Relaxed surfaces of Ti2SSe3 (R-3m)

Miller indices refer to the conventional cell with roughly a = 7.1 Å, c = 17.5 Å. A slab's termination, or an adsorbate's site, needn't be the most stable one. Unless it was free, the lattice is the bulk crystal's, which may come from another functional.

A (01-12) slab (6 S, 18 Se and 12 Ti atoms), relaxed in r2SCAN with the first 12 atoms held:
36
Lattice="7.1372 0 0 0 7.2321 0 0 0 27.5226" pbc="T T F"
Ti 3.569 0.094 12.448
Ti 3.569 3.71 12.448
Se 1.763 5.514 12.43
Se 5.375 5.514 12.43
Se 1.763 1.906 12.466
Se 5.375 1.906 12.466
S 3.569 7.221 14.882
Se 0 0.167 14.975
Se 3.569 3.732 15
Ti 1.784 5.565 14.988
Ti 5.353 5.565 14.988
S 0 3.91 15.093
Se 1.718 5.438 7.182
Se 5.419 5.438 7.182
Se 1.704 1.825 7.348
Se 5.433 1.825 7.348
Ti 0 7.103 7.647
Ti 0 3.767 7.678
Ti 1.849 1.867 9.882
Ti 5.288 1.867 9.882
Se 3.569 3.72 9.874
S 3.569 0.196 9.989
S 0 3.534 9.955
Se 0 0.042 10.051
Se 1.796 1.991 17.364
Se 5.341 1.991 17.364
Ti 0 0.091 17.548
Ti 0 3.832 17.586
Se 1.826 5.616 17.563
Se 5.312 5.616 17.563
Ti 1.932 2.004 19.778
Ti 5.205 2.004 19.778
S 0 3.611 19.927
Se 0 0.3 20.11
S 3.569 0.417 20.132
Se 3.569 3.739 20.335

A (01-15) slab (16 S, 48 Se and 32 Ti atoms), relaxed in r2SCAN with the first 32 atoms held:
96
Lattice="12.4171 0 0 -4.1024 13.6723 0 0 0 27.0728" pbc="T T F"
S 2.045 0.614 11.822
S -0.006 7.45 11.822
Se 8.352 0.62 11.964
Se 1.135 4.066 11.982
Se 7.314 4.08 11.964
Se 6.301 7.457 11.964
Se -0.916 10.903 11.982
Se 5.263 10.916 11.964
Ti 9.395 2.819 12.755
Ti 7.344 9.655 12.755
Se 5.238 1.572 13.528
Se 11.476 1.558 13.545
Se 10.438 5.018 13.545
Se 3.187 8.408 13.528
Se 9.425 8.394 13.545
Se 8.387 11.854 13.545
S 4.328 5.025 13.687
S 2.277 11.861 13.687
Ti 7.344 0.341 14.299
Ti 0.11 3.759 14.299
Ti 6.318 3.759 14.299
Ti 5.293 7.177 14.299
Ti -1.941 10.595 14.299
Ti 4.267 10.595 14.299
S 8.308 2.493 14.911
S 6.257 9.329 14.911
Se 2.199 2.5 15.053
Se 7.399 5.946 15.071
Se 1.16 5.96 15.053
Se 0.147 9.336 15.053
Se -0.891 12.796 15.053
Se 5.348 12.782 15.071
Se 9.199 6.506 6.54
Se 7.173 13.303 6.528
Se 3.284 4.711 7.157
S 2.819 12.023 7.37
S 4.215 1.339 7.467
S 2.206 8.038 7.469
Ti 6.015 0.251 8.309
Ti 3.111 9.937 8.31
Ti 0.052 0.011 8.355
Ti 5.049 3.555 8.375
Ti 4.123 6.649 8.376
Ti -1.995 6.856 8.356
S 6.116 5.56 8.703
Se 1.031 2.224 8.802
Se 7.29 2.224 8.821
Se 0.036 5.546 8.804
Se 5.261 8.993 8.822
Se -1.013 9.06 8.82
Se -2.013 12.388 8.82
Ti 2.991 0.94 9.697
Ti 0.968 7.7 9.701
Se 9.281 6.514 10.479
Se 2.106 9.947 10.46
Se 7.225 13.342 10.479
Se 1.08 13.364 10.46
Se 4.11 3.127 10.559
S 10.483 3.143 10.575
Se 3.102 6.485 10.559
S 8.427 9.982 10.581
Ti -2.037 8.73 11.235
Ti -3.051 12.098 11.237
Ti 0.012 1.92 11.268
Ti 6.309 1.912 11.311
Ti -0.985 5.241 11.266
Ti 4.268 8.708 11.316
Ti 3.121 4.703 15.856
Ti 1.334 11.563 15.89
Se -0.889 3.444 16.572
Se 6.319 0.047 16.671
S 0.236 0.054 16.698
Se 5.298 3.442 16.659
Se 4.311 6.897 16.665
Se -2.927 10.307 16.684
Se 3.299 10.29 16.713
S -1.874 6.959 16.846
Ti -0.707 9.069 17.242
Ti -1.754 12.548 17.232
Ti 6.365 5.577 17.307
Ti 4.43 12.504 17.284
Ti 1.191 2.186 17.56
Ti 0.021 5.699 17.66
Se 8.427 4.173 17.752
S 0.064 11.198 18.043
S 2.095 4.367 18.055
Se 7.562 7.925 18.101
Se 9.049 1.042 18.205
Se 3.176 0.867 18.289
Se 1.08 7.848 18.296
Ti 11.203 0.099 18.493
Se 6.237 11.511 18.63
Ti 9.249 6.116 18.672
Se 0.003 1.7 19.748
Se 6.809 6.449 19.743
Se -1.163 5.339 19.779

A (10-14) slab (6 S, 18 Se and 12 Ti atoms), relaxed in r2SCAN:
36
Lattice="7.1372 0 0 0 10.1609 0 0 0 25.5539" pbc="T T F"
Se 5.111 5.09 7.183
Se 5.396 0.455 7.253
Ti 5.297 2.787 7.915
Se 0.034 7.93 9.009
Ti 6.832 0.277 9.228
Se 0.185 2.679 9.157
S 3.623 7.688 9.243
S 3.565 2.956 9.32
Ti 3.866 5.261 9.29
Ti 1.72 7.891 10.838
Se 1.757 0.257 10.877
Se 1.821 5.286 10.903
Ti 5.287 7.828 10.961
Se 5.257 0.244 11.051
Se 5.503 5.305 11.066
S 0.046 7.932 12.563
Se 3.585 7.837 12.746
Ti 0.114 0.201 12.777
Se 3.585 2.726 12.808
Ti 3.441 5.282 12.777
S 0.046 2.631 12.991
Se 5.257 0.159 14.503
Se 5.503 5.258 14.488
Ti 5.287 2.735 14.593
Se 1.757 0.146 14.677
Ti 1.72 2.673 14.716
Se 1.821 5.277 14.651
S 3.565 7.607 16.234
Ti 6.832 0.125 16.326
S 3.623 2.876 16.311
Ti 3.866 5.303 16.264
Se 0.185 7.884 16.397
Se 0.034 2.633 16.545
Ti 5.297 7.777 17.638
Se 5.396 10.108 18.301
Se 5.111 5.473 18.371

A (10-11) slab (8 S, 24 Se and 16 Ti atoms), relaxed in r2SCAN:
48
Lattice="7.2321 0 0 -0.1884 12.4156 0 0 0 26.3801" pbc="T T F"
Ti 1.677 11.395 7.891
Se 1.702 7.255 8.705
Se 7.048 10.338 8.75
Se 5.412 1.023 8.784
Se 1.802 1.134 8.784
Se 3.531 4.128 8.773
Se 5.325 7.314 8.829
S 7.096 4.195 8.922
S 3.356 10.424 8.879
Ti 5.373 3.26 10.096
Ti 3.587 6.167 10.091
Ti 7.057 6.158 10.11
Ti 7.156 0.133 10.427
Ti 3.696 0.155 10.447
Ti 1.658 9.134 10.372
S 3.702 2.048 11.711
Se 1.722 5.14 11.732
Se 5.306 5.207 11.7
S 0.005 8.206 11.668
Se 3.49 8.303 11.722
Se 1.607 11.391 11.707
Se 5.235 11.361 11.717
Se -0.021 2.131 11.763
Ti 1.667 7.131 13.07
Ti 5.376 1.182 13.31
Se 5.321 3.173 14.649
Se 7.065 6.182 14.617
Se 3.554 0.01 14.658
S 7.038 0.107 14.712
Se 1.738 3.106 14.68
S 3.342 6.265 14.669
Se 5.248 9.337 14.673
Se 1.62 9.368 14.663
Ti 3.347 8.158 15.933
Ti -0.113 8.18 15.953
Ti 5.197 11.594 16.008
Ti 3.457 2.146 16.289
Ti -0.013 2.154 16.27
Ti 1.671 5.053 16.284
S -0.053 4.118 17.458
S 3.499 10.305 17.501
Se 1.718 0.999 17.552
Se 3.512 4.184 17.607
Se 5.242 7.179 17.596
Se 1.632 7.29 17.596
Se 7.04 10.39 17.631
Se 5.342 1.058 17.675
Ti 5.179 9.333 18.49

A (01-12) slab (12 S, 36 Se and 24 Ti atoms), relaxed in r2SCAN:
72
Lattice="7.2321 0 0 0 14.2745 0 0 0 29.9751" pbc="T T F"
Se 5.436 12.578 7.15
Se 1.822 1.71 7.31
Se 5.437 1.752 7.279
Se 1.822 12.541 7.341
Ti 3.766 0.014 7.692
Ti 7.099 0.016 7.66
Se 0.135 7.138 9.649
Ti 1.864 1.972 9.842
Se 3.679 3.688 9.839
S 3.482 7.135 9.824
Ti 1.864 12.348 9.817
Se 3.69 10.59 9.864
S 3.491 14.27 9.947
S 0.222 3.67 9.996
S 0.22 10.607 10.015
Se 0.084 14.268 10.046
Ti 1.881 5.509 10.191
Ti 1.885 8.742 10.183
Se 1.914 1.79 12.411
Se 5.517 1.769 12.397
Ti 3.775 3.553 12.443
Se 5.523 5.394 12.431
Se 5.525 8.875 12.448
Ti 0.101 10.722 12.417
Ti 3.746 10.73 12.408
Se 1.917 12.484 12.439
Se 5.52 12.513 12.417
Ti 0.081 3.555 12.451
Se 1.906 5.386 12.6
Se 1.91 8.894 12.605
S 7.226 3.563 14.865
S 7.219 10.712 14.887
Ti 5.577 1.741 15.02
Se 3.739 3.562 14.963
Ti 5.565 5.353 14.988
Se 0.16 7.144 15.012
Ti 5.554 8.964 14.955
Se 3.727 10.714 14.992
Ti 5.565 12.49 14.988
Se 0.172 14.266 14.983
S 3.905 7.143 15.11
S 3.912 14.268 15.088
Se 1.988 1.812 17.37
Se 1.992 5.32 17.375
Se 5.606 1.83 17.527
Se 5.608 5.312 17.544
Ti 0.123 7.153 17.532
Ti 3.818 7.151 17.524
Se 1.982 12.496 17.536
Se 1.984 8.915 17.564
Se 5.614 8.937 17.578
Se 5.611 12.467 17.558
Ti 0.153 14.25 17.567
Ti 3.797 14.259 17.558
Ti 2.014 1.964 19.793
Ti 2.017 5.197 19.784
Se 3.815 10.712 19.929
S 3.679 0.099 19.96
S 3.676 7.036 19.979
S 0.408 10.711 20.028
Se 0.209 0.115 20.111
Se 0.22 7.018 20.136
Ti 2.035 8.734 20.134
S 0.417 3.571 20.151
Ti 2.035 12.632 20.158
Se 3.764 3.568 20.327
Ti 0.133 10.692 22.283
Ti 4.032 10.69 22.315
Se 2.076 12.439 22.634
Se 2.077 8.996 22.665
Se 5.693 8.954 22.696
Se 5.695 12.402 22.825
